Relaxed surfaces of RhZnSb (Fm-3m)

Miller indices refer to the conventional cell with roughly a = 12.1 Å. A slab's termination, or an adsorbate's site, needn't be the most stable one. Unless it was free, the lattice is the bulk crystal's, which may come from another functional.

A (111) slab (16 Rh, 16 Sb and 16 Zn atoms), relaxed in r2SCAN+rVV10 with the first 20 atoms held:
48
Lattice="8.5239 0 0 -4.262 7.3819 0 0 0 28.2595" pbc="T T F"
Rh 0 2.436 11.511
Rh -2.152 6.164 11.511
Rh 2.152 6.164 11.511
Sb 0 4.921 12.39
Sb 2.248 1.298 12.485
Sb 6.276 1.298 12.485
Sb 4.262 4.786 12.485
Rh 0 0 13.234
Zn 0 2.461 14.13
Zn 4.262 2.461 14.13
Zn -2.131 6.152 14.13
Zn 2.131 6.152 14.13
Rh 0 4.921 15.025
Sb 4.262 0.135 15.774
Sb 2.248 3.623 15.774
Sb 6.276 3.623 15.774
Sb 0 0 15.87
Rh 0 2.485 16.748
Rh -2.11 6.139 16.748
Rh 2.11 6.139 16.748
Zn 2.168 1.224 7.319
Zn 6.356 1.224 7.319
Rh 0 0.144 8.139
Sb 4.262 2.494 8.679
Sb -2.122 6.055 8.729
Sb 2.122 6.055 8.729
Sb 0 2.643 8.823
Rh 4.262 4.913 9.828
Rh 2.136 1.248 9.883
Rh 6.388 1.248 9.883
Zn 0 7.314 10.498
Zn 2.138 3.696 10.647
Zn 6.386 3.696 10.647
Zn 4.262 7.377 10.635
Zn 0 4.91 17.588
Zn 4.262 4.898 17.581
Zn 2.114 1.236 17.692
Zn 6.41 1.236 17.692
Rh 4.262 0.001 18.344
Rh 2.148 3.698 18.432
Rh 6.376 3.698 18.432
Sb 4.262 2.48 19.502
Sb 0 2.568 19.546
Sb -2.213 6.132 19.457
Sb 2.213 6.132 19.457
Rh 0 5.093 20.099
Zn 0 0.109 20.24
Zn 4.262 0.154 20.898

A (111) slab (16 Rh, 16 Sb and 16 Zn atoms), relaxed in r2SCAN+rVV10 with the first 17 atoms held:
48
Lattice="8.5239 0 0 -4.262 7.3819 0 0 0 27.3638" pbc="T T F"
Sb 4.262 2.461 11.494
Sb 0 2.326 11.59
Sb -2.248 6.219 11.59
Sb 2.248 6.219 11.59
Rh 0 4.921 12.338
Zn 0 0 13.234
Zn 4.262 0 13.234
Zn -2.131 3.691 13.234
Zn 2.131 3.691 13.234
Rh 4.262 2.461 14.13
Sb 2.014 1.163 14.879
Sb 6.51 1.163 14.879
Sb 4.262 5.056 14.879
Sb 0 4.921 14.974
Rh 4.262 0.024 15.853
Rh 2.152 3.679 15.853
Rh 6.372 3.679 15.853
Rh 0 4.921 7.363
Sb 4.262 0.046 7.877
Sb 2.171 3.668 7.877
Sb 6.353 3.668 7.877
Sb 0 0 8.091
Rh 0 2.433 8.978
Rh -2.155 6.165 8.978
Rh 2.155 6.165 8.978
Zn 2.226 1.285 9.654
Zn 6.298 1.285 9.654
Zn 4.262 4.812 9.654
Zn 0 4.921 9.803
Rh -2.118 3.698 10.656
Rh 2.118 3.698 10.656
Rh 0 7.367 10.656
Zn 0 2.413 16.707
Zn -2.172 6.175 16.707
Zn 2.172 6.175 16.707
Zn 4.262 2.461 16.767
Rh 2.127 1.228 17.542
Rh 6.397 1.228 17.542
Rh 4.262 4.925 17.542
Sb -2.087 3.716 18.541
Sb 2.087 3.716 18.541
Sb 0 7.331 18.541
Sb 0 0 18.949
Rh 4.262 2.461 19.425
Zn 0 4.921 19.451
Zn 2.166 1.251 20.149
Zn 6.358 1.251 20.149
Zn 4.262 4.881 20.149

A (110) slab (24 Rh, 24 Sb and 24 Zn atoms), relaxed in r2SCAN+rVV10 with the first 24 atoms held:
72
Lattice="8.5239 0 0 0 12.0547 0 0 0 25.1119" pbc="T T F"
Sb 2.014 6.027 11.432
Sb 6.51 6.027 11.432
Rh 0 1.492 11.528
Zn 2.131 3.014 11.549
Zn 6.393 3.014 11.549
Zn 2.131 9.041 11.549
Zn 6.393 9.041 11.549
Rh 0 10.563 11.528
Rh 4.262 4.535 11.57
Rh 4.262 7.519 11.57
Sb 2.248 0 11.666
Sb 6.276 0 11.666
Zn 0 0 13.68
Zn 4.262 0 13.68
Sb 4.262 2.848 13.68
Sb 0 3.014 13.68
Rh 2.152 4.535 13.68
Rh 6.372 4.535 13.68
Zn 0 6.027 13.68
Zn 4.262 6.027 13.68
Rh 2.152 7.519 13.68
Rh 6.372 7.519 13.68
Sb 0 9.041 13.68
Sb 4.262 9.206 13.68
Sb 2.128 0 7.047
Sb 6.396 0 7.047
Sb 2.1 6.027 7.191
Sb 6.424 6.027 7.191
Zn 2.189 3.048 7.269
Zn 6.335 3.048 7.269
Zn 2.189 9.007 7.269
Zn 6.335 9.007 7.269
Rh 0 1.529 7.442
Rh 4.262 4.584 7.414
Rh 4.262 7.471 7.414
Rh 0 10.526 7.442
Zn 4.262 0 9.141
Zn 0 6.027 9.077
Zn 0 0 9.415
Sb 4.262 2.983 9.405
Sb 0 3.174 9.388
Zn 4.262 6.027 9.446
Sb 0 8.88 9.388
Sb 4.262 9.072 9.405
Rh 2.127 1.469 9.483
Rh 6.397 1.469 9.483
Rh 2.127 10.586 9.483
Rh 6.397 10.586 9.483
Sb 2.252 0 15.696
Sb 6.272 0 15.696
Rh 0 1.5 15.81
Rh 4.262 4.486 15.777
Rh 4.262 7.569 15.777
Rh 0 10.555 15.81
Zn 2.089 3.078 15.867
Zn 6.435 3.078 15.867
Sb 2.061 6.027 15.898
Sb 6.463 6.027 15.898
Zn 2.089 8.976 15.867
Zn 6.435 8.976 15.867
Zn 0 6.027 17.605
Rh 2.144 1.488 17.787
Rh 6.38 1.488 17.787
Rh 2.144 10.567 17.787
Rh 6.38 10.567 17.787
Sb 0 3.102 18.044
Zn 4.262 6.027 17.952
Sb 0 8.952 18.044
Zn 0 0 18.095
Zn 4.262 0 18.132
Sb 4.262 3.064 18.109
Sb 4.262 8.991 18.109

A (331) slab (32 Rh, 32 Sb and 32 Zn atoms), relaxed in r2SCAN+rVV10 with the first 40 atoms held:
96
Lattice="8.5239 0 0 4.262 18.5775 0 0 0 26.7849" pbc="T T F"
Zn 4.262 6.844 11.318
Zn 8.524 6.844 11.318
Zn 6.393 16.133 11.318
Zn 10.655 16.133 11.318
Rh 2.152 5.392 11.661
Rh 6.372 5.392 11.661
Rh 8.524 14.657 11.688
Sb 6.276 13.173 11.896
Sb 10.772 13.173 11.896
Sb 4.262 3.75 12.048
Sb 8.524 3.911 12.01
Rh 8.524 11.752 12.372
Zn 4.262 0.978 12.701
Zn 8.524 0.978 12.701
Zn 6.393 10.267 12.701
Zn 10.655 10.267 12.701
Rh 4.262 8.781 13.03
Sb 4.262 16.622 13.392
Sb 8.524 16.783 13.354
Sb 2.014 7.36 13.506
Sb 6.51 7.36 13.506
Rh 4.262 5.876 13.714
Rh 6.414 15.141 13.742
Rh 10.634 15.141 13.742
Zn 2.131 4.4 14.084
Zn 6.393 4.4 14.084
Zn 4.262 13.689 14.084
Zn 8.524 13.689 14.084
Rh 6.414 12.236 14.426
Rh 10.634 12.236 14.426
Rh 8.524 2.924 14.453
Sb 2.248 1.44 14.661
Sb 6.276 1.44 14.661
Sb 8.524 10.594 14.813
Sb 4.262 10.755 14.775
Rh 8.524 0.019 15.138
Zn 4.262 7.822 15.467
Zn 8.524 7.822 15.467
Zn 6.393 17.111 15.467
Zn 10.655 17.111 15.467
Sb 8.527 2.733 7.672
Sb 4.269 2.78 7.943
Zn 8.45 5.281 8.179
Rh 2.158 1.368 8.426
Rh 6.377 1.374 8.427
Zn 4.264 18.431 8.424
Zn 8.529 18.427 8.387
Zn 10.609 9.367 8.769
Sb 2.136 6.325 9.11
Sb 6.319 6.469 9.087
Rh 4.14 7.904 9.075
Sb 4.264 15.535 9.119
Sb 8.528 15.487 9.082
Rh 6.416 17.104 9.064
Rh 10.636 17.107 9.066
Rh 4.261 4.807 9.646
Zn 6.518 3.515 9.814
Zn 2.045 3.45 9.869
Zn 8.543 12.759 9.89
Zn 4.261 12.91 10.154
Rh 8.527 1.889 10.304
Sb 8.477 9.908 10.406
Sb 4.351 10.018 10.524
Sb 2.255 0.472 10.792
Sb 6.272 0.482 10.79
Rh 6.39 8.339 11.012
Rh 4.265 17.587 10.981
Rh 2.112 8.309 11.079
Rh 8.521 15.651 15.704
Sb 8.535 5.061 16.142
Sb 4.257 4.876 16.187
Sb 6.281 14.156 16.337
Sb 10.775 14.166 16.333
Rh 2.121 3.373 16.438
Rh 6.402 3.394 16.425
Rh 8.526 12.696 16.422
Zn 8.518 1.948 16.849
Zn 6.361 11.179 16.91
Zn 10.684 11.181 16.914
Zn 4.252 1.998 17.035
Rh 2.144 0.499 17.14
Rh 6.347 0.524 17.078
Rh 4.255 9.682 17.089
Sb 2.076 8.33 17.601
Sb 6.437 8.327 17.601
Sb 4.317 17.492 17.615
Sb 8.47 17.491 17.734
Rh 4.248 6.886 17.772
Zn 8.551 14.662 18.087
Zn 6.353 5.47 18.231
Zn 2.236 5.372 18.26
Rh 8.519 3.931 18.417
Rh 8.364 1.013 19.14
Sb 2.079 2.419 19.088
Sb 6.325 2.614 19.066
Zn 10.557 18.14 19.43

A (311) slab (24 Rh, 24 Sb and 24 Zn atoms), relaxed in r2SCAN+rVV10 with the first 29 atoms held:
72
Lattice="8.5239 0 0 -4.262 14.1353 0 0 0 24.794" pbc="T T F"
Zn 0 6.425 10.355
Zn 4.262 6.425 10.355
Zn -2.131 13.493 10.355
Zn 2.131 13.493 10.355
Rh 4.262 3.88 10.805
Sb 0 1.356 11.114
Sb 4.262 1.285 11.263
Sb -2.014 8.458 11.313
Sb 2.014 8.458 11.313
Rh 2.152 5.789 11.704
Rh 6.372 5.789 11.704
Rh 4.262 12.863 11.74
Zn 2.131 3.213 12.172
Zn 6.393 3.213 12.172
Zn 0 10.28 12.172
Zn 4.262 10.28 12.172
Rh 2.11 0.636 12.64
Rh 6.414 0.636 12.64
Rh 4.262 7.698 12.604
Sb -2.014 12.102 13.031
Sb 2.014 12.102 13.031
Sb 0 5.14 13.081
Sb 4.262 5.07 13.23
Rh 0 2.545 13.54
Zn 0 0 13.989
Zn 4.262 0 13.989
Zn -2.131 7.068 13.989
Zn 2.131 7.068 13.989
Rh 4.262 11.591 14.439
Sb 4.262 7.632 7.438
Rh 0 10.348 7.552
Sb 2.021 0.57 7.651
Sb 6.503 0.57 7.651
Sb 0 7.833 7.723
Rh 4.262 5.138 8.262
Zn -2.299 9.633 8.333
Zn 2.299 9.633 8.333
Rh -2.03 12.194 8.256
Rh 2.03 12.194 8.256
Zn 4.262 2.553 8.507
Zn 0 2.346 8.661
Rh 4.262 0.078 8.904
Rh -2.124 7.093 9.044
Rh 2.124 7.093 9.044
Sb 2.007 4.415 9.282
Sb 6.517 4.415 9.282
Sb 4.262 11.557 9.369
Sb 0 11.568 9.711
Rh 4.262 8.952 9.95
Sb 0 9.085 14.674
Sb 4.262 9.048 14.862
Sb 2.244 2.081 14.97
Sb 6.28 2.081 14.97
Rh -2.141 13.487 15.273
Rh 2.141 13.487 15.273
Rh 0 6.369 15.411
Zn 4.262 4.16 15.728
Zn 0 3.881 15.979
Zn -2.254 10.901 16.013
Zn 2.254 10.901 16.013
Rh -2.092 8.308 16.133
Rh 2.092 8.308 16.133
Rh 0 1.296 16.215
Rh 0 10.382 16.847
Sb 2.189 5.752 16.859
Sb 6.335 5.752 16.859
Sb 4.262 12.803 16.891
Sb 0 12.999 16.939
Zn 4.262 7.667 17.245
Zn 2.135 0.664 17.483
Zn 6.389 0.664 17.483
Zn 0 7.961 17.523
